Relaxed structures from a DFT study of NH3 adsorbed on bare anatase TiO2(101)

They can include metastable forms and reference structures, such as a clean host or a free molecule. Learned potentials proposed many of the starting structures, and made any amorphous part.

A slab (H3NO96Ti48), relaxed in r2SCAN+rVV10 with the first 36 atoms held:
148
Lattice="11.3252 0 0 0 10.2475 0 0 0 30" pbc="T T F"
O 3.773 1.525 5
O 7.548 1.525 5
O 11.323 1.525 5
O 1.885 6.649 5
O 5.661 6.649 5
O 9.436 6.649 5
O 1.886 3.627 5.66
O 5.661 3.627 5.66
O 9.436 3.627 5.66
O 3.773 8.751 5.66
O 7.548 8.751 5.66
O 11.323 8.751 5.66
Ti 3.774 3.12 5.878
Ti 7.549 3.12 5.878
Ti 11.324 3.12 5.878
Ti 1.886 8.243 5.878
Ti 5.661 8.243 5.878
Ti 9.436 8.243 5.878
Ti 3.773 0.345 6.408
Ti 7.548 0.345 6.408
Ti 11.323 0.345 6.408
O 3.773 5.083 6.402
O 7.548 5.083 6.402
O 11.323 5.083 6.402
Ti 1.885 5.469 6.408
Ti 5.66 5.469 6.408
Ti 9.435 5.469 6.408
O 1.886 10.207 6.402
O 5.661 10.207 6.402
O 9.436 10.207 6.402
O 3.773 2.171 7.378
O 7.549 2.171 7.378
O 11.324 2.171 7.378
O 1.886 7.295 7.378
O 5.661 7.295 7.378
O 9.436 7.295 7.378
O 3.774 10.167 8.45
O 7.549 10.165 8.448
O 11.323 10.166 8.45
O 1.886 5.035 8.46
O 5.66 5.038 8.451
O 9.437 5.038 8.452
Ti 0 1.672 9.32
Ti 3.772 1.673 9.319
Ti 7.549 1.672 9.32
Ti 1.886 6.778 9.32
Ti 5.661 6.793 9.322
Ti 9.437 6.793 9.322
O 1.886 2.071 9.374
O 5.661 2.071 9.37
O 9.437 2.071 9.371
O -0.001 7.19 9.371
O 3.773 7.19 9.371
O 7.549 7.192 9.368
O 7.549 3.565 9.948
O 1.886 8.688 9.934
O 5.661 8.688 9.937
O 9.437 8.688 9.937
O -0.001 3.564 9.952
O 3.773 3.564 9.952
Ti 1.886 3.947 10.021
Ti 5.661 3.952 9.992
Ti 9.437 3.952 9.993
Ti 0.003 9.071 9.985
Ti 3.769 9.07 9.983
Ti 7.549 9.073 9.984
O 0.004 0.61 10.844
O 3.769 0.61 10.844
O 7.548 0.609 10.84
O 5.663 5.732 10.844
O 9.435 5.733 10.845
O 1.886 5.729 10.851
O 0.002 8.652 11.949
O 3.77 8.652 11.947
O 1.886 3.519 11.992
O 5.657 3.529 11.964
O 9.441 3.529 11.964
O 7.549 8.653 11.952
Ti 0.001 0.195 12.801
Ti 3.771 0.197 12.797
Ti 7.549 0.191 12.804
Ti 1.886 5.284 12.822
Ti 5.662 5.311 12.816
Ti 9.437 5.311 12.817
O 1.887 0.575 12.88
O 5.66 0.58 12.855
O 9.437 0.58 12.855
O 0 5.692 12.86
O 3.773 5.692 12.858
O 7.549 5.693 12.862
O 7.549 2.071 13.428
O 1.886 7.192 13.43
O 5.662 7.192 13.424
O 9.436 7.192 13.426
O -0.001 2.063 13.459
O 3.774 2.063 13.46
Ti 5.662 2.47 13.486
Ti 9.436 2.47 13.486
Ti 0.005 7.587 13.465
Ti 3.768 7.585 13.462
Ti 7.549 7.594 13.473
Ti 1.886 2.456 13.569
O 3.785 9.341 14.333
O 7.549 9.346 14.341
O 11.313 9.342 14.335
O 1.886 4.234 14.377
O 5.657 4.229 14.358
O 9.439 4.228 14.359
O 5.686 1.985 15.429
O 9.415 1.983 15.429
O 3.781 7.096 15.416
O 7.548 7.095 15.426
O 11.321 7.096 15.417
O 1.885 1.987 15.498
Ti 0.002 8.944 16.348
Ti 3.774 8.949 16.334
O 1.886 9.345 16.336
Ti 1.886 3.776 16.419
Ti 5.654 3.811 16.401
Ti 9.441 3.81 16.401
O 0 4.197 16.413
O 3.772 4.201 16.413
O 7.547 4.198 16.407
Ti 7.551 8.919 16.383
O 5.668 9.314 16.366
O 9.432 9.315 16.367
Ti 5.675 1.026 16.918
Ti 9.424 1.026 16.919
Ti 0.009 6.165 16.924
Ti 3.762 6.169 16.925
Ti 7.548 6.15 16.927
O 3.803 0.525 17.124
O 11.297 0.522 17.14
Ti 1.885 0.998 17.082
O 7.55 0.51 17.169
O 1.886 5.662 17.16
O 5.655 5.658 17.16
O 9.44 5.655 17.157
O 5.656 2.622 17.806
O 9.438 2.623 17.806
O 0.029 7.779 17.787
O 3.73 7.788 17.786
O 7.55 7.753 17.802
O 1.888 2.655 17.866
H 2.372 9.335 19.037
N 1.942 0.008 19.118
H 1.016 10.127 19.511
H 2.491 0.557 19.77

A slab (H3NO96Ti48), relaxed in r2SCAN+rVV10 with the first 36 atoms held:
148
Lattice="11.3252 0 0 0 10.2475 0 0 0 30" pbc="T T F"
O 3.773 1.525 5
O 7.548 1.525 5
O 11.323 1.525 5
O 1.885 6.649 5
O 5.661 6.649 5
O 9.436 6.649 5
O 1.886 3.627 5.66
O 5.661 3.627 5.66
O 9.436 3.627 5.66
O 3.773 8.751 5.66
O 7.548 8.751 5.66
O 11.323 8.751 5.66
Ti 3.774 3.12 5.878
Ti 7.549 3.12 5.878
Ti 11.324 3.12 5.878
Ti 1.886 8.243 5.878
Ti 5.661 8.243 5.878
Ti 9.436 8.243 5.878
Ti 3.773 0.345 6.408
Ti 7.548 0.345 6.408
Ti 11.323 0.345 6.408
O 3.773 5.083 6.402
O 7.548 5.083 6.402
O 11.323 5.083 6.402
Ti 1.885 5.469 6.408
Ti 5.66 5.469 6.408
Ti 9.435 5.469 6.408
O 1.886 10.207 6.402
O 5.661 10.207 6.402
O 9.436 10.207 6.402
O 3.773 2.171 7.378
O 7.549 2.171 7.378
O 11.324 2.171 7.378
O 1.886 7.295 7.378
O 5.661 7.295 7.378
O 9.436 7.295 7.378
O 3.774 10.166 8.45
O 7.548 10.165 8.448
O 11.323 10.166 8.45
O 1.886 5.035 8.46
O 5.659 5.038 8.451
O 9.437 5.038 8.452
Ti 0 1.672 9.32
Ti 3.772 1.673 9.319
Ti 7.548 1.672 9.32
Ti 1.885 6.778 9.321
Ti 5.661 6.793 9.322
Ti 9.436 6.793 9.322
O 1.886 2.071 9.374
O 5.66 2.071 9.37
O 9.436 2.071 9.371
O -0.001 7.19 9.371
O 3.772 7.189 9.371
O 7.548 7.192 9.368
O 7.548 3.565 9.948
O 1.886 8.688 9.934
O 5.66 8.688 9.937
O 9.436 8.688 9.937
O 3.773 3.564 9.952
O 11.324 3.564 9.952
Ti 1.886 3.946 10.021
Ti 5.66 3.952 9.992
Ti 9.436 3.952 9.992
Ti 0.002 9.071 9.984
Ti 3.769 9.07 9.983
Ti 7.548 9.073 9.984
O 0.003 0.61 10.844
O 3.768 0.61 10.844
O 7.548 0.608 10.84
O 5.662 5.732 10.844
O 9.434 5.732 10.845
O 1.885 5.729 10.851
O 0.002 8.652 11.949
O 3.77 8.652 11.948
O 1.886 3.519 11.992
O 5.656 3.528 11.964
O 9.44 3.529 11.964
O 7.548 8.652 11.952
Ti 0 0.195 12.801
Ti 3.77 0.196 12.798
Ti 7.548 0.191 12.804
Ti 1.885 5.284 12.823
Ti 5.661 5.311 12.817
Ti 9.436 5.311 12.817
O 1.886 0.574 12.88
O 5.66 0.58 12.855
O 9.436 0.579 12.855
O -0.001 5.692 12.86
O 3.772 5.692 12.859
O 7.548 5.693 12.862
O 7.548 2.071 13.428
O 1.886 7.192 13.43
O 5.661 7.191 13.424
O 9.435 7.191 13.426
O 3.773 2.062 13.46
O 11.323 2.063 13.459
Ti 5.661 2.47 13.486
Ti 9.435 2.47 13.485
Ti 0.004 7.586 13.465
Ti 3.767 7.584 13.462
Ti 7.548 7.594 13.473
Ti 1.885 2.456 13.568
O 3.784 9.34 14.334
O 7.548 9.346 14.341
O 11.312 9.341 14.335
O 1.885 4.234 14.377
O 5.657 4.228 14.358
O 9.438 4.227 14.358
O 5.685 1.984 15.429
O 9.414 1.982 15.429
O 3.78 7.095 15.416
O 7.547 7.094 15.426
O 11.32 7.095 15.417
O 1.884 1.987 15.497
Ti 0.001 8.943 16.348
Ti 3.773 8.948 16.335
O 1.885 9.344 16.336
Ti 1.885 3.775 16.419
Ti 5.653 3.81 16.401
Ti 9.44 3.809 16.401
O 3.771 4.2 16.413
O 7.546 4.198 16.407
O 11.324 4.196 16.413
Ti 7.549 8.918 16.383
O 5.666 9.313 16.366
O 9.43 9.314 16.367
Ti 5.674 1.026 16.918
Ti 9.422 1.025 16.919
Ti 7.547 6.149 16.927
Ti 0.008 6.164 16.924
Ti 3.761 6.168 16.925
O 3.801 0.524 17.125
O 11.295 0.521 17.139
Ti 1.884 0.997 17.081
O 7.548 0.509 17.169
O 1.885 5.661 17.16
O 5.654 5.657 17.16
O 9.439 5.655 17.157
O 5.655 2.622 17.806
O 9.436 2.622 17.806
O 0.028 7.779 17.787
O 3.729 7.787 17.786
O 7.549 7.752 17.802
O 1.887 2.654 17.866
H 2.361 9.329 19.036
N 1.934 0.003 19.117
H 1.006 10.124 19.505
H 2.482 0.549 19.773

A slab (H3NO96Ti48), relaxed in r2SCAN+rVV10 with the first 36 atoms held:
148
Lattice="11.3252 0 0 0 10.2475 0 0 0 30" pbc="T T F"
O 3.773 1.525 5
O 7.548 1.525 5
O 11.323 1.525 5
O 1.885 6.649 5
O 5.661 6.649 5
O 9.436 6.649 5
O 1.886 3.627 5.66
O 5.661 3.627 5.66
O 9.436 3.627 5.66
O 3.773 8.751 5.66
O 7.548 8.751 5.66
O 11.323 8.751 5.66
Ti 3.774 3.12 5.878
Ti 7.549 3.12 5.878
Ti 11.324 3.12 5.878
Ti 1.886 8.243 5.878
Ti 5.661 8.243 5.878
Ti 9.436 8.243 5.878
Ti 3.773 0.345 6.408
Ti 7.548 0.345 6.408
Ti 11.323 0.345 6.408
O 3.773 5.083 6.402
O 7.548 5.083 6.402
O 11.323 5.083 6.402
Ti 1.885 5.469 6.408
Ti 5.66 5.469 6.408
Ti 9.435 5.469 6.408
O 1.886 10.207 6.402
O 5.661 10.207 6.402
O 9.436 10.207 6.402
O 3.773 2.171 7.378
O 7.549 2.171 7.378
O 11.324 2.171 7.378
O 1.886 7.295 7.378
O 5.661 7.295 7.378
O 9.436 7.295 7.378
O 3.774 10.165 8.448
O 7.548 10.166 8.45
O 11.324 10.167 8.449
O 1.884 5.038 8.451
O 5.662 5.038 8.452
O 9.436 5.035 8.46
Ti 3.773 1.672 9.32
Ti 7.55 1.672 9.32
Ti 11.322 1.673 9.319
Ti 1.886 6.793 9.322
Ti 5.661 6.793 9.322
Ti 9.436 6.778 9.321
O 1.885 2.071 9.371
O 5.661 2.071 9.37
O 9.436 2.071 9.373
O 3.773 7.192 9.369
O 7.549 7.19 9.371
O 11.323 7.19 9.371
O 3.773 3.565 9.948
O 1.885 8.688 9.937
O 5.662 8.688 9.937
O 9.436 8.688 9.934
O 7.549 3.564 9.952
O 11.323 3.564 9.952
Ti 9.436 3.946 10.021
Ti 1.885 3.952 9.992
Ti 5.662 3.952 9.992
Ti 3.773 9.073 9.984
Ti 7.553 9.071 9.984
Ti 11.319 9.07 9.983
O 3.773 0.608 10.84
O 7.554 0.61 10.844
O 11.319 0.61 10.844
O 1.887 5.732 10.844
O 5.66 5.732 10.845
O 9.436 5.729 10.851
O 7.552 8.652 11.949
O 11.32 8.652 11.948
O 1.882 3.529 11.964
O 5.665 3.529 11.964
O 9.436 3.519 11.992
O 3.774 8.652 11.952
Ti 3.774 0.191 12.804
Ti 7.551 0.195 12.801
Ti 11.321 0.197 12.798
Ti 1.886 5.311 12.817
Ti 5.661 5.311 12.817
Ti 9.435 5.284 12.823
O 1.885 0.58 12.855
O 5.662 0.58 12.855
O 9.436 0.574 12.88
O 3.774 5.693 12.862
O 7.549 5.692 12.86
O 11.322 5.692 12.859
O 3.774 2.071 13.428
O 1.887 7.192 13.424
O 5.66 7.191 13.426
O 9.436 7.192 13.43
O 7.549 2.063 13.459
O 11.323 2.062 13.46
Ti 1.886 2.47 13.486
Ti 5.661 2.47 13.486
Ti 3.774 7.594 13.473
Ti 7.554 7.586 13.465
Ti 11.318 7.584 13.462
Ti 9.436 2.456 13.569
O 0.009 9.34 14.334
O 3.774 9.346 14.341
O 7.537 9.341 14.336
O 1.882 4.228 14.358
O 5.663 4.228 14.359
O 9.436 4.234 14.377
O 1.91 1.985 15.429
O 5.64 1.982 15.429
O 0.005 7.095 15.416
O 3.772 7.094 15.426
O 7.546 7.095 15.417
O 9.434 1.987 15.498
Ti 7.551 8.943 16.348
Ti 11.323 8.949 16.335
O 9.435 9.345 16.336
Ti 1.878 3.811 16.401
Ti 5.666 3.81 16.401
Ti 9.436 3.776 16.419
O 3.772 4.198 16.407
O 7.549 4.196 16.414
O 11.321 4.2 16.413
Ti 3.775 8.919 16.383
O 1.892 9.314 16.366
O 5.656 9.315 16.367
Ti 1.9 1.026 16.918
Ti 5.648 1.025 16.919
Ti 3.772 6.15 16.927
Ti 7.558 6.164 16.924
Ti 11.312 6.169 16.925
O 0.027 0.524 17.125
O 7.521 0.521 17.14
Ti 9.434 0.997 17.082
O 3.774 0.509 17.169
O 1.879 5.658 17.16
O 5.664 5.655 17.157
O 9.435 5.662 17.16
O 1.88 2.622 17.806
O 5.662 2.622 17.806
O 3.774 7.752 17.802
O 7.578 7.779 17.787
O 11.28 7.788 17.786
O 9.437 2.654 17.866
H 9.928 9.337 19.041
N 9.49 0.006 19.119
H 8.563 10.115 19.506
H 10.029 0.56 19.774
